Relaxed structures from a DFT study of a vacancy of Mo in free-standing monolayer MoS2 (2H) under 4% biaxial tension

They can include metastable forms and reference structures, such as a clean host or a free molecule. Learned potentials proposed many of the starting structures, and made any amorphous part.

A slab (Mo35S72, charge +1, net moment 3 μB), relaxed in HSE06:
107
Lattice="19.6581 0 0 -9.829 17.0244 0 0 0 19" pbc="T T F"
S 3.365 1.942 7.986
S 6.607 1.904 7.99
S 9.838 1.895 7.986
S 13.071 1.893 7.988
S 16.313 1.895 7.991
S 8.21 4.74 7.988
S 11.466 4.735 7.988
S 14.724 4.75 7.994
S -1.681 4.83 7.957
S 1.679 4.831 7.966
S 4.954 4.769 7.99
S -3.286 7.601 7.978
S -0.002 7.587 7.994
S 3.286 7.602 7.981
S 6.561 7.572 7.986
S 9.834 7.561 7.988
S 13.104 7.565 7.987
S -4.889 10.377 7.978
S -1.637 10.404 7.983
S 1.623 10.402 7.983
S 4.886 10.381 7.981
S 8.176 10.372 7.988
S 11.476 10.375 7.994
S -6.486 13.152 7.956
S -3.259 13.228 7.994
S -0.009 13.228 7.983
S 3.232 13.215 7.983
S 6.464 13.159 7.974
S 9.798 13.178 7.991
S 4.799 16.042 7.974
S -4.805 16.062 7.966
S -1.602 16.068 7.98
S 1.605 16.064 7.981
S 8.06 16.002 8.149
S -0.006 1.787 8.473
S -8.283 16.124 8.471
Mo 3.527 0.033 9.5
Mo 8.22 2.848 9.5
Mo 11.457 2.843 9.5
Mo 14.696 2.848 9.5
Mo 4.978 2.873 9.5
Mo 1.793 3.037 9.5
Mo 17.857 3.038 9.5
Mo -3.298 5.74 9.5
Mo 0.001 5.699 9.5
Mo 3.31 5.736 9.5
Mo 6.577 5.694 9.5
Mo 9.837 5.679 9.5
Mo 13.096 5.685 9.5
Mo -4.911 8.513 9.5
Mo -1.647 8.527 9.5
Mo 1.64 8.527 9.5
Mo 4.913 8.514 9.5
Mo 8.192 8.5 9.5
Mo 11.471 8.498 9.5
Mo -6.507 11.298 9.5
Mo -3.267 11.333 9.5
Mo -0.008 11.344 9.5
Mo 3.251 11.332 9.5
Mo 6.509 11.296 9.5
Mo 9.815 11.302 9.5
Mo 11.559 13.944 9.5
Mo 8.067 14.047 9.5
Mo 4.847 14.148 9.5
Mo -4.892 14.175 9.5
Mo -1.623 14.18 9.5
Mo 1.611 14.173 9.5
Mo -3.206 17.022 9.5
Mo 0.001 17.021 9.5
Mo 3.209 17.013 9.5
Mo 6.37 16.986 9.5
S -0.006 1.787 10.527
S -8.285 16.125 10.525
S 8.059 16.002 10.851
S 3.365 1.942 11.014
S 6.607 1.904 11.01
S 9.838 1.895 11.014
S 13.071 1.893 11.012
S 16.313 1.895 11.009
S 8.21 4.739 11.012
S 11.466 4.735 11.012
S 14.724 4.75 11.006
S -1.681 4.83 11.044
S 1.679 4.831 11.034
S 4.953 4.769 11.01
S -3.286 7.601 11.022
S -0.002 7.587 11.006
S 3.286 7.602 11.02
S 6.561 7.572 11.015
S 9.834 7.561 11.013
S 13.104 7.565 11.014
S -4.889 10.377 11.022
S -1.637 10.404 11.017
S 1.623 10.402 11.017
S 4.886 10.381 11.02
S 8.176 10.373 11.012
S 11.476 10.375 11.006
S -6.487 13.152 11.043
S -3.259 13.228 11.006
S -0.009 13.229 11.017
S 3.232 13.215 11.017
S 6.464 13.159 11.027
S 9.798 13.178 11.009
S 4.799 16.042 11.027
S -4.805 16.062 11.034
S -1.602 16.068 11.02
S 1.605 16.064 11.019

A slab (Mo35S72, net moment 2 μB), relaxed in HSE06:
107
Lattice="19.6581 0 0 -9.829 17.0244 0 0 0 19" pbc="T T F"
S 7.881 15.981 7.936
S 3.316 1.852 8.035
S 6.577 1.903 7.995
S 9.827 1.901 7.992
S 13.071 1.9 7.987
S 16.334 1.877 7.975
S 4.932 4.741 8.002
S 8.199 4.746 7.992
S 11.458 4.747 7.991
S -1.663 4.806 7.96
S 1.668 4.794 7.973
S 14.723 4.752 7.99
S -3.289 7.593 7.987
S -0.001 7.577 7.995
S 3.285 7.585 7.983
S 6.564 7.579 7.988
S 9.833 7.587 7.992
S 13.095 7.586 7.996
S -4.898 10.391 7.999
S -1.632 10.393 7.988
S 1.625 10.39 7.981
S 4.892 10.386 7.975
S 8.206 10.426 7.984
S 11.463 10.43 8.001
S -6.446 13.17 8.001
S -3.226 13.208 7.987
S -0.003 13.219 7.985
S 3.218 13.207 7.972
S 6.467 13.197 7.978
S 9.821 13.336 8.025
S -7.95 15.933 7.995
S -4.804 16.04 8.001
S 4.755 16.032 7.972
S -1.602 16.064 7.984
S 1.598 16.066 7.983
S 0.01 1.646 8.481
Mo 6.398 16.944 9.443
Mo 4.948 2.844 9.515
Mo 14.711 2.844 9.488
Mo 8.203 2.852 9.503
Mo 11.455 2.852 9.501
Mo 1.749 2.991 9.516
Mo 17.909 2.99 9.486
Mo -3.295 5.718 9.497
Mo 0 5.689 9.501
Mo 3.295 5.718 9.505
Mo 6.566 5.694 9.503
Mo 9.829 5.695 9.502
Mo 13.092 5.694 9.501
Mo -4.915 8.516 9.508
Mo -1.643 8.517 9.503
Mo 1.643 8.517 9.5
Mo 4.915 8.516 9.495
Mo 8.196 8.535 9.497
Mo 11.461 8.535 9.507
Mo -6.523 11.32 9.52
Mo -3.251 11.331 9.51
Mo 0 11.333 9.502
Mo 3.251 11.332 9.493
Mo 6.523 11.319 9.483
Mo 9.829 11.393 9.501
Mo -4.822 14.143 9.514
Mo 4.821 14.144 9.489
Mo -8.034 14.18 9.475
Mo -1.612 14.167 9.504
Mo 1.612 14.168 9.5
Mo 8.033 14.181 9.525
Mo -3.2 17.019 9.501
Mo 0 17.022 9.502
Mo 3.2 17.019 9.502
Mo -6.397 16.944 9.56
S -0.009 1.646 10.522
S 3.324 1.877 11.028
S 6.586 1.9 11.016
S 9.831 1.902 11.013
S 13.082 1.904 11.008
S 16.343 1.853 10.968
S 8.2 4.747 11.013
S 11.46 4.746 11.012
S 14.727 4.741 11
S -1.668 4.794 11.029
S 1.664 4.806 11.043
S 4.935 4.751 11.013
S -3.285 7.585 11.02
S 0.001 7.576 11.007
S 3.289 7.593 11.016
S 6.563 7.586 11.008
S 9.825 7.587 11.012
S 13.093 7.579 11.016
S -4.893 10.386 11.028
S -1.626 10.39 11.022
S 1.632 10.392 11.015
S 4.898 10.391 11.005
S 8.195 10.431 11.002
S 11.452 10.427 11.019
S -6.469 13.197 11.024
S -3.219 13.207 11.032
S 0.002 13.219 11.019
S 3.226 13.208 11.016
S 6.446 13.17 11.001
S 9.837 13.337 10.975
S 7.949 15.933 11.007
S -4.756 16.032 11.031
S 4.804 16.04 11.002
S -1.599 16.066 11.021
S 1.602 16.064 11.02
S -7.883 15.983 11.064

A slab (Mo35S72, net moment 4 μB), relaxed in HSE06:
107
Lattice="19.6581 0 0 -9.829 17.0244 0 0 0 19" pbc="T T F"
S 3.33 1.883 8.003
S 6.588 1.901 7.99
S 9.838 1.896 7.988
S 13.091 1.894 7.988
S 16.363 1.85 8.011
S 8.205 4.739 7.99
S 11.468 4.735 7.99
S 14.736 4.736 7.995
S -1.663 4.827 7.957
S 1.669 4.827 7.96
S 4.937 4.752 7.993
S -3.287 7.596 7.983
S -0.001 7.593 7.993
S 3.287 7.599 7.983
S 6.562 7.575 7.989
S 9.833 7.571 7.989
S 13.101 7.569 7.989
S -4.898 10.387 7.982
S -1.637 10.401 7.983
S 1.624 10.4 7.983
S 4.891 10.387 7.983
S 8.189 10.402 7.99
S 11.467 10.402 7.993
S -6.48 13.18 7.971
S -3.242 13.217 7.984
S -0.007 13.225 7.982
S 3.223 13.208 7.978
S 6.464 13.174 7.989
S 9.804 13.264 8.008
S 7.926 15.945 7.958
S -4.799 16.039 7.969
S 4.791 16.027 7.984
S -1.607 16.068 7.982
S 1.604 16.064 7.982
S -8.074 16.041 8.148
S 0.004 1.697 8.478
Mo 8.212 2.846 9.5
Mo 11.465 2.842 9.5
Mo 14.724 2.833 9.5
Mo 4.956 2.854 9.5
Mo -1.742 3.032 9.5
Mo 1.756 3.03 9.499
Mo -3.292 5.726 9.5
Mo 0.002 5.709 9.5
Mo 3.3 5.73 9.5
Mo 6.569 5.689 9.5
Mo 9.836 5.683 9.5
Mo 13.101 5.682 9.5
Mo -4.915 8.516 9.5
Mo -1.646 8.528 9.5
Mo 1.641 8.528 9.5
Mo 4.915 8.518 9.5
Mo 8.196 8.516 9.5
Mo 11.467 8.514 9.5
Mo -6.522 11.314 9.499
Mo -3.263 11.335 9.499
Mo -0.007 11.342 9.5
Mo 3.249 11.333 9.5
Mo 6.516 11.308 9.5
Mo 9.823 11.352 9.499
Mo -8.083 14.072 9.499
Mo 4.827 14.138 9.499
Mo 8.062 14.141 9.497
Mo -4.856 14.159 9.499
Mo -1.621 14.174 9.499
Mo 1.609 14.168 9.499
Mo 6.423 16.912 9.501
Mo -6.363 16.969 9.499
Mo -3.215 17.018 9.5
Mo 0 17.022 9.499
Mo 3.211 17.013 9.499
S 0.004 1.695 10.519
S -8.079 16.042 10.846
S 3.33 1.883 10.995
S 6.588 1.901 11.009
S 9.838 1.896 11.011
S 13.091 1.893 11.011
S 16.363 1.851 10.989
S 8.205 4.739 11.01
S 11.468 4.735 11.01
S 14.735 4.736 11.005
S -1.663 4.826 11.043
S 1.669 4.825 11.04
S 4.938 4.752 11.007
S -3.287 7.596 11.017
S -0.001 7.593 11.007
S 3.287 7.599 11.017
S 6.563 7.575 11.011
S 9.833 7.571 11.01
S 13.101 7.569 11.01
S -4.898 10.387 11.017
S -1.637 10.402 11.017
S 1.624 10.4 11.017
S 4.891 10.388 11.016
S 8.19 10.402 11.009
S 11.467 10.403 11.006
S -6.481 13.181 11.027
S -3.243 13.218 11.015
S -0.007 13.225 11.017
S 3.223 13.208 11.021
S 6.465 13.176 11.009
S 9.803 13.265 10.988
S 7.925 15.946 11.04
S -4.8 16.039 11.029
S 4.79 16.027 11.014
S -1.607 16.068 11.017
S 1.604 16.064 11.016

A slab (Mo35S72), relaxed in HSE06:
107
Lattice="19.6581 0 0 -9.829 17.0244 0 0 0 19" pbc="T T F"
S 7.883 15.98 7.937
S 3.316 1.85 8.029
S 6.577 1.902 7.988
S 9.828 1.901 7.986
S 13.072 1.899 7.985
S 16.333 1.875 7.977
S 4.931 4.74 7.997
S 8.199 4.745 7.986
S 11.459 4.746 7.987
S -1.664 4.804 7.96
S 1.666 4.795 7.968
S 14.723 4.75 7.99
S -3.289 7.592 7.985
S -0.002 7.575 7.993
S 3.285 7.585 7.978
S 6.565 7.579 7.982
S 9.833 7.587 7.987
S 13.095 7.585 7.993
S -4.899 10.39 7.995
S -1.632 10.391 7.984
S 1.626 10.39 7.977
S 4.893 10.387 7.971
S 8.207 10.427 7.98
S 11.462 10.431 7.998
S -6.447 13.169 7.997
S -3.226 13.206 7.982
S -0.002 13.217 7.98
S 3.219 13.207 7.968
S 6.469 13.197 7.977
S 9.82 13.339 8.025
S -7.947 15.932 7.99
S -4.803 16.038 7.995
S 4.757 16.032 7.971
S -1.601 16.062 7.978
S 1.599 16.064 7.979
S 0.006 1.641 8.483
Mo 6.397 16.944 9.445
Mo 4.948 2.843 9.508
Mo 14.709 2.843 9.489
Mo 8.203 2.851 9.497
Mo 11.454 2.851 9.497
Mo 1.75 2.991 9.511
Mo 17.908 2.99 9.49
Mo -3.296 5.717 9.498
Mo 0 5.688 9.499
Mo 3.295 5.717 9.5
Mo 6.566 5.693 9.496
Mo 9.829 5.694 9.497
Mo 13.091 5.693 9.499
Mo -4.916 8.516 9.506
Mo -1.643 8.517 9.5
Mo 1.643 8.517 9.495
Mo 4.915 8.516 9.489
Mo 8.197 8.534 9.492
Mo 11.461 8.534 9.503
Mo -6.524 11.319 9.516
Mo -3.251 11.331 9.506
Mo 0 11.332 9.497
Mo 3.251 11.331 9.489
Mo 6.523 11.319 9.481
Mo 9.829 11.394 9.499
Mo -4.821 14.142 9.508
Mo 4.821 14.143 9.487
Mo -8.032 14.182 9.474
Mo -1.612 14.166 9.498
Mo 1.612 14.166 9.495
Mo 8.034 14.181 9.526
Mo -3.2 17.018 9.495
Mo 0 17.02 9.497
Mo 3.2 17.018 9.499
Mo -6.397 16.943 9.553
S -0.006 1.645 10.523
S 3.326 1.875 11.021
S 6.587 1.898 11.01
S 9.829 1.9 11.007
S 13.079 1.902 11.006
S 16.339 1.85 10.97
S 8.199 4.746 11.007
S 11.458 4.745 11.008
S 14.726 4.741 11
S -1.667 4.796 11.031
S 1.664 4.806 11.039
S 4.935 4.751 11.006
S -3.285 7.586 11.018
S 0.001 7.576 11.004
S 3.289 7.593 11.011
S 6.563 7.585 11.002
S 9.825 7.586 11.007
S 13.093 7.58 11.013
S -4.893 10.387 11.024
S -1.625 10.39 11.018
S 1.632 10.392 11.011
S 4.898 10.39 11
S 8.195 10.43 10.998
S 11.452 10.427 11.016
S -6.466 13.197 11.021
S -3.218 13.207 11.026
S 0.002 13.218 11.014
S 3.225 13.206 11.013
S 6.445 13.169 11
S 9.838 13.337 10.974
S 7.947 15.932 11.011
S -4.755 16.03 11.025
S 4.801 16.038 11.001
S -1.598 16.064 11.015
S 1.601 16.062 11.016
S -7.879 15.982 11.063

A slab (Mo35S72, charge -1, net moment 1 μB), relaxed in r2SCAN+rVV10:
107
Lattice="19.7951 0 0 -9.8976 17.1431 0 0 0 19" pbc="T T F"
S 3.339 1.886 7.99
S 6.626 1.91 7.978
S 9.898 1.911 7.979
S 13.171 1.91 7.979
S 16.457 1.886 7.991
S -1.669 4.813 7.961
S 1.671 4.812 7.961
S 4.963 4.778 7.986
S 8.255 4.779 7.979
S 11.542 4.779 7.979
S 14.834 4.777 7.987
S -3.305 7.637 7.974
S 0.001 7.622 7.984
S 3.307 7.637 7.973
S 6.608 7.637 7.979
S 9.898 7.642 7.979
S 13.189 7.637 7.979
S -4.929 10.465 7.974
S -1.64 10.462 7.973
S 1.641 10.462 7.973
S 4.93 10.465 7.974
S 8.255 10.506 7.979
S 11.542 10.506 7.979
S -6.52 13.291 7.98
S -3.252 13.303 7.968
S 0.001 13.308 7.972
S 3.253 13.303 7.968
S 6.521 13.291 7.98
S 9.898 13.425 8.005
S -8.001 16.105 7.963
S 8.001 16.105 7.963
S -4.826 16.154 7.974
S -1.613 16.172 7.969
S 1.614 16.172 7.97
S 4.826 16.154 7.974
S 0 1.616 8.488
Mo 4.98 2.86 9.497
Mo 8.259 2.869 9.496
Mo 11.537 2.869 9.496
Mo 14.816 2.859 9.498
Mo 1.769 2.983 9.501
Mo 18.028 2.984 9.501
Mo 0.001 5.72 9.499
Mo 6.61 5.733 9.496
Mo 9.898 5.735 9.496
Mo 13.187 5.733 9.497
Mo -3.31 5.752 9.499
Mo 3.311 5.752 9.498
Mo -4.946 8.577 9.497
Mo -1.652 8.573 9.497
Mo 1.654 8.573 9.497
Mo 4.947 8.577 9.496
Mo 8.254 8.597 9.496
Mo 11.543 8.597 9.496
Mo -6.567 11.405 9.496
Mo -3.275 11.412 9.496
Mo 0.001 11.411 9.496
Mo 3.276 11.412 9.496
Mo 6.569 11.405 9.496
Mo 9.898 11.478 9.495
Mo -8.126 14.301 9.493
Mo -4.865 14.251 9.496
Mo -1.625 14.264 9.496
Mo 1.626 14.264 9.496
Mo 4.866 14.25 9.496
Mo 8.128 14.301 9.494
Mo -6.464 17.073 9.498
Mo -3.224 17.133 9.495
Mo 0 17.136 9.495
Mo 3.225 17.133 9.496
Mo 6.464 17.072 9.498
S 0.001 1.625 10.526
S 3.342 1.886 11.007
S 6.627 1.909 11.013
S 9.898 1.911 11.013
S 13.169 1.909 11.014
S 16.455 1.886 11.008
S -1.67 4.815 11.039
S 1.672 4.814 11.038
S 4.965 4.777 11.008
S 8.255 4.779 11.013
S 11.541 4.779 11.013
S 14.832 4.778 11.009
S -3.306 7.639 11.021
S 0.001 7.623 11.012
S 3.308 7.638 11.021
S 6.609 7.637 11.013
S 9.898 7.642 11.013
S 13.188 7.638 11.014
S -4.929 10.466 11.018
S -1.64 10.463 11.02
S 1.642 10.463 11.02
S 4.931 10.466 11.018
S 8.256 10.506 11.011
S 11.541 10.507 11.012
S -6.521 13.292 11.01
S -3.252 13.303 11.024
S 0.001 13.309 11.02
S 3.253 13.303 11.024
S 6.522 13.291 11.01
S 9.898 13.426 10.982
S -8 16.106 11.028
S 8.002 16.106 11.029
S -4.824 16.153 11.018
S -1.613 16.173 11.022
S 1.614 16.172 11.022
S 4.825 16.153 11.019

A slab (Mo35S72, charge -1, net moment 1 μB), relaxed in r2SCAN+rVV10:
107
Lattice="19.7951 0 0 -9.8976 17.1431 0 0 0 19" pbc="T T F"
S 6.651 1.912 7.989
S 9.912 1.907 7.982
S 13.181 1.9 7.98
S 16.463 1.88 7.99
S 3.399 1.964 7.96
S 1.689 4.832 7.962
S 4.98 4.806 7.989
S 8.268 4.775 7.982
S 11.555 4.768 7.983
S 14.844 4.771 7.99
S -1.673 4.851 7.952
S 0.001 7.634 7.987
S 6.606 7.633 7.982
S 9.905 7.625 7.983
S 13.2 7.622 7.981
S -3.304 7.65 7.973
S 3.302 7.652 7.972
S -4.926 10.46 7.973
S -1.652 10.477 7.976
S 1.629 10.473 7.976
S 4.915 10.46 7.975
S 8.234 10.468 7.98
S 11.553 10.472 7.989
S -6.536 13.272 7.951
S -3.287 13.329 7.986
S -0.014 13.32 7.976
S 3.247 13.305 7.971
S 6.508 13.267 7.978
S 9.859 13.319 7.99
S 4.845 16.148 7.978
S 8.046 16.076 7.987
S -4.87 16.193 7.961
S -1.621 16.179 7.972
S 1.617 16.172 7.975
S -0.002 1.758 8.476
S -8.378 16.265 8.474
Mo 3.517 0.089 9.5
Mo 14.824 2.849 9.499
Mo 5.009 2.894 9.501
Mo 8.28 2.87 9.5
Mo 11.551 2.86 9.5
Mo 1.835 3.004 9.501
Mo 17.999 3.041 9.5
Mo 0.009 5.734 9.501
Mo 6.624 5.738 9.501
Mo 9.91 5.723 9.5
Mo 13.199 5.723 9.5
Mo -3.305 5.772 9.5
Mo 3.315 5.779 9.501
Mo -4.942 8.577 9.5
Mo -1.656 8.586 9.5
Mo 1.65 8.586 9.501
Mo 4.94 8.577 9.5
Mo 8.251 8.576 9.499
Mo 11.554 8.572 9.499
Mo -6.553 11.397 9.499
Mo -3.291 11.419 9.5
Mo -0.013 11.423 9.5
Mo 3.266 11.414 9.499
Mo 6.551 11.385 9.499
Mo 9.878 11.415 9.499
Mo 11.63 14.07 9.5
Mo 4.868 14.241 9.498
Mo 8.124 14.232 9.498
Mo -4.929 14.287 9.5
Mo -1.638 14.282 9.5
Mo 1.619 14.267 9.499
Mo -3.237 17.128 9.5
Mo -0.001 17.135 9.5
Mo 3.236 17.126 9.499
Mo 6.489 17.063 9.498
S -0.002 1.758 10.525
S -8.379 16.265 10.524
S 6.651 1.912 11.013
S 9.913 1.907 11.018
S 13.182 1.899 11.018
S 16.463 1.88 11.008
S 3.398 1.964 11.041
S -1.674 4.85 11.049
S 1.689 4.832 11.04
S 4.98 4.806 11.013
S 8.269 4.776 11.019
S 11.555 4.768 11.017
S 14.844 4.771 11.01
S -3.304 7.65 11.027
S 0.001 7.634 11.014
S 6.606 7.634 11.018
S 9.905 7.626 11.016
S 13.199 7.622 11.018
S 3.302 7.653 11.029
S -4.926 10.46 11.027
S -1.652 10.477 11.024
S 1.629 10.474 11.024
S 4.916 10.461 11.024
S 8.234 10.469 11.018
S 11.552 10.473 11.009
S -6.536 13.271 11.048
S -3.287 13.329 11.013
S -0.014 13.32 11.024
S 3.247 13.305 11.027
S 6.509 13.268 11.019
S 9.857 13.319 11.007
S 4.846 16.148 11.019
S 8.047 16.076 11.008
S -4.871 16.192 11.039
S -1.62 16.179 11.029
S 1.618 16.172 11.024

A slab (Mo35S72, charge -1, net moment 3 μB), relaxed in r2SCAN+rVV10:
107
Lattice="19.7951 0 0 -9.8976 17.1431 0 0 0 19" pbc="T T F"
S 3.309 1.868 8.006
S 6.613 1.907 7.981
S 9.897 1.908 7.982
S 13.181 1.906 7.981
S 16.486 1.871 8.001
S -1.667 4.846 7.951
S 1.667 4.845 7.952
S 4.956 4.768 7.988
S 8.251 4.77 7.982
S 11.543 4.77 7.982
S 14.838 4.769 7.987
S -3.309 7.644 7.976
S 0 7.643 7.984
S 3.308 7.643 7.975
S 6.606 7.628 7.981
S 9.898 7.631 7.982
S 13.189 7.628 7.982
S -4.93 10.462 7.976
S -1.642 10.469 7.974
S 1.641 10.469 7.974
S 4.929 10.462 7.974
S 8.252 10.492 7.983
S 11.543 10.492 7.984
S -6.523 13.28 7.983
S -3.254 13.3 7.971
S 0 13.312 7.974
S 3.253 13.3 7.97
S 6.524 13.282 7.981
S 9.897 13.4 8.005
S -8.01 16.085 7.96
S -4.834 16.144 7.978
S 4.829 16.143 7.976
S 8.006 16.091 7.957
S -1.617 16.173 7.974
S 1.617 16.173 7.974
S 0.001 1.657 8.48
Mo 4.965 2.851 9.5
Mo 8.254 2.862 9.499
Mo 11.54 2.862 9.499
Mo 14.829 2.851 9.498
Mo -1.745 3.034 9.5
Mo 1.744 3.034 9.502
Mo 0 5.746 9.5
Mo 6.604 5.724 9.499
Mo 9.897 5.725 9.499
Mo 13.19 5.724 9.499
Mo -3.312 5.758 9.499
Mo 3.311 5.758 9.499
Mo -4.948 8.576 9.5
Mo -1.654 8.583 9.499
Mo 1.654 8.583 9.499
Mo 4.947 8.576 9.498
Mo 8.252 8.585 9.498
Mo 11.543 8.585 9.499
Mo -6.566 11.396 9.5
Mo -3.277 11.411 9.5
Mo 0 11.415 9.499
Mo 3.276 11.411 9.498
Mo 6.566 11.396 9.497
Mo 9.897 11.461 9.498
Mo -4.869 14.242 9.499
Mo 4.868 14.241 9.498
Mo -8.138 14.266 9.495
Mo -1.626 14.264 9.499
Mo 1.626 14.264 9.499
Mo 8.138 14.266 9.5
Mo -6.481 17.034 9.507
Mo 6.48 17.033 9.495
Mo -3.233 17.132 9.498
Mo 0 17.135 9.498
Mo 3.233 17.132 9.499
S -0.002 1.66 10.527
S 3.31 1.871 11
S 6.614 1.906 11.017
S 9.897 1.908 11.016
S 13.181 1.907 11.016
S 16.485 1.869 10.994
S -1.669 4.847 11.048
S 1.668 4.847 11.049
S 4.957 4.769 11.011
S 8.251 4.77 11.015
S 11.543 4.77 11.015
S 14.838 4.768 11.01
S -3.309 7.643 11.023
S 0 7.643 11.015
S 3.308 7.644 11.023
S 6.606 7.628 11.015
S 9.897 7.631 11.016
S 13.189 7.628 11.016
S -4.93 10.462 11.023
S -1.641 10.469 11.024
S 1.641 10.469 11.023
S 4.93 10.462 11.021
S 8.252 10.492 11.013
S 11.542 10.492 11.015
S -6.525 13.282 11.016
S -3.253 13.3 11.028
S 0 13.312 11.024
S 3.253 13.3 11.027
S 6.523 13.28 11.014
S 9.898 13.4 10.991
S -8.005 16.092 11.042
S -4.828 16.142 11.022
S 4.832 16.143 11.02
S 8.008 16.085 11.039
S -1.617 16.173 11.023
S 1.616 16.173 11.023

A slab (Mo35S72, charge -1, net moment 1 μB), relaxed in r2SCAN+rVV10:
107
Lattice="19.7951 0 0 -9.8976 17.1431 0 0 0 19" pbc="T T F"
S 3.368 1.913 7.976
S 6.638 1.908 7.985
S 9.905 1.907 7.983
S 13.175 1.902 7.982
S 16.456 1.881 7.988
S -1.672 4.821 7.962
S 1.678 4.818 7.963
S 4.969 4.786 7.99
S 8.26 4.775 7.983
S 11.546 4.772 7.983
S 14.837 4.772 7.99
S -3.307 7.64 7.976
S -0.002 7.626 7.987
S 3.303 7.643 7.974
S 6.607 7.634 7.983
S 9.9 7.634 7.984
S 13.192 7.628 7.982
S -4.934 10.464 7.978
S -1.648 10.467 7.976
S 1.634 10.466 7.976
S 4.924 10.462 7.978
S 8.247 10.491 7.983
S 11.542 10.49 7.986
S -6.527 13.288 7.973
S -3.266 13.311 7.977
S -0.007 13.312 7.977
S 3.249 13.302 7.972
S 6.513 13.28 7.98
S 9.895 13.387 8.006
S 4.836 16.149 7.977
S 8.034 16.096 7.99
S -4.845 16.167 7.971
S -1.617 16.175 7.973
S 1.616 16.171 7.975
S -8.124 16.152 8.125
S 0.009 1.673 8.478
Mo 4.994 2.869 9.5
Mo 8.269 2.867 9.5
Mo 11.543 2.863 9.5
Mo 14.819 2.853 9.5
Mo 1.802 2.986 9.5
Mo 18.016 2.991 9.5
Mo 0.003 5.725 9.5
Mo 6.615 5.733 9.5
Mo 9.902 5.728 9.5
Mo 13.191 5.726 9.5
Mo -3.309 5.757 9.5
Mo 3.311 5.763 9.5
Mo -4.948 8.575 9.5
Mo -1.656 8.577 9.5
Mo 1.651 8.577 9.5
Mo 4.943 8.575 9.5
Mo 8.252 8.589 9.5
Mo 11.548 8.584 9.501
Mo -6.571 11.405 9.501
Mo -3.284 11.414 9.501
Mo -0.007 11.414 9.5
Mo 3.27 11.412 9.5
Mo 6.562 11.396 9.5
Mo 9.89 11.451 9.501
Mo -8.135 14.218 9.501
Mo 4.866 14.245 9.5
Mo -4.889 14.262 9.501
Mo -1.632 14.271 9.5
Mo 1.622 14.264 9.5
Mo 8.117 14.268 9.501
Mo -6.427 17.14 9.501
Mo -3.231 17.131 9.501
Mo 0 17.134 9.5
Mo 3.231 17.127 9.5
Mo 6.471 17.074 9.5
S 0.009 1.672 10.521
S -8.121 16.152 10.881
S 3.369 1.914 11.025
S 6.638 1.909 11.016
S 9.905 1.907 11.018
S 13.175 1.902 11.018
S 16.456 1.88 11.012
S -1.672 4.821 11.038
S 1.678 4.818 11.037
S 4.969 4.786 11.011
S 8.26 4.775 11.018
S 11.546 4.772 11.017
S 14.837 4.772 11.011
S -3.307 7.64 11.025
S -0.001 7.626 11.013
S 3.303 7.643 11.026
S 6.606 7.634 11.017
S 9.9 7.634 11.017
S 13.192 7.628 11.019
S -4.934 10.464 11.023
S -1.648 10.467 11.024
S 1.635 10.466 11.024
S 4.924 10.462 11.022
S 8.247 10.491 11.018
S 11.542 10.489 11.015
S -6.527 13.288 11.029
S -3.265 13.311 11.024
S -0.007 13.312 11.024
S 3.249 13.302 11.028
S 6.512 13.279 11.021
S 9.896 13.386 10.996
S 4.836 16.149 11.023
S 8.034 16.094 11.011
S -4.844 16.167 11.031
S -1.617 16.175 11.028
S 1.616 16.171 11.026

A slab (Mo35S72, charge -1, net moment 1 μB), relaxed in HSE06:
107
Lattice="19.6581 0 0 -9.829 17.0244 0 0 0 19" pbc="T T F"
S 6.61 1.898 7.996
S 9.846 1.892 7.99
S 13.09 1.883 7.99
S 16.351 1.86 8.005
S 3.385 1.953 7.968
S 8.215 4.742 7.99
S 11.477 4.733 7.992
S 14.742 4.735 7.999
S -1.662 4.828 7.955
S 1.684 4.798 7.97
S 4.95 4.774 7.996
S -3.281 7.598 7.98
S 0.002 7.579 7.995
S 3.28 7.598 7.979
S 6.562 7.579 7.99
S 9.838 7.571 7.992
S 13.109 7.567 7.99
S -4.889 10.383 7.98
S -1.641 10.402 7.983
S 1.615 10.397 7.983
S 4.877 10.381 7.984
S 8.177 10.393 7.99
S 11.473 10.398 7.999
S -6.478 13.17 7.956
S -3.263 13.235 7.995
S -0.017 13.223 7.984
S 3.215 13.205 7.979
S 6.447 13.162 7.986
S 9.788 13.228 8.005
S 7.963 15.946 7.995
S 4.794 16.025 7.985
S -4.831 16.083 7.97
S -1.608 16.064 7.979
S 1.601 16.057 7.984
S 0 1.746 8.48
S -8.317 16.15 8.481
Mo 3.494 0.091 9.5
Mo 11.472 2.838 9.5
Mo 14.719 2.827 9.5
Mo 4.982 2.875 9.5
Mo 8.226 2.85 9.5
Mo 1.827 2.979 9.5
Mo 17.885 3.037 9.5
Mo -3.283 5.735 9.5
Mo 0.013 5.693 9.5
Mo 3.296 5.739 9.5
Mo 6.582 5.698 9.5
Mo 9.843 5.682 9.5
Mo 13.108 5.682 9.5
Mo -4.907 8.516 9.5
Mo -1.644 8.525 9.5
Mo 1.639 8.524 9.5
Mo 4.905 8.512 9.5
Mo 8.195 8.515 9.5
Mo 11.476 8.51 9.5
Mo -6.503 11.312 9.5
Mo -3.267 11.337 9.5
Mo -0.015 11.34 9.5
Mo 3.238 11.329 9.5
Mo 6.501 11.297 9.501
Mo 9.808 11.332 9.501
Mo 11.573 13.969 9.5
Mo 4.819 14.131 9.501
Mo 8.042 14.122 9.501
Mo -4.891 14.188 9.5
Mo -1.627 14.181 9.5
Mo 1.602 14.163 9.5
Mo 6.423 16.925 9.501
Mo -3.21 17.008 9.5
Mo -0.004 17.014 9.5
Mo 3.206 17.004 9.501
S 0 1.745 10.519
S -8.317 16.151 10.52
S 6.61 1.898 11.004
S 9.845 1.892 11.01
S 13.09 1.884 11.011
S 16.351 1.861 10.996
S 3.385 1.953 11.032
S 8.215 4.742 11.01
S 11.477 4.733 11.009
S 14.742 4.735 11.001
S -1.662 4.829 11.045
S 1.684 4.798 11.03
S 4.95 4.774 11.004
S -3.281 7.598 11.019
S 0.002 7.579 11.005
S 3.279 7.598 11.021
S 6.562 7.579 11.01
S 9.838 7.571 11.009
S 13.109 7.568 11.01
S -4.888 10.383 11.019
S -1.641 10.401 11.016
S 1.615 10.397 11.016
S 4.877 10.381 11.017
S 8.177 10.393 11.011
S 11.473 10.398 11.001
S -6.478 13.17 11.045
S -3.263 13.235 11.005
S -0.017 13.223 11.016
S 3.214 13.204 11.022
S 6.447 13.162 11.016
S 9.788 13.228 10.996
S 7.963 15.946 11.007
S 4.794 16.025 11.016
S -4.831 16.083 11.03
S -1.609 16.064 11.021
S 1.6 16.056 11.017
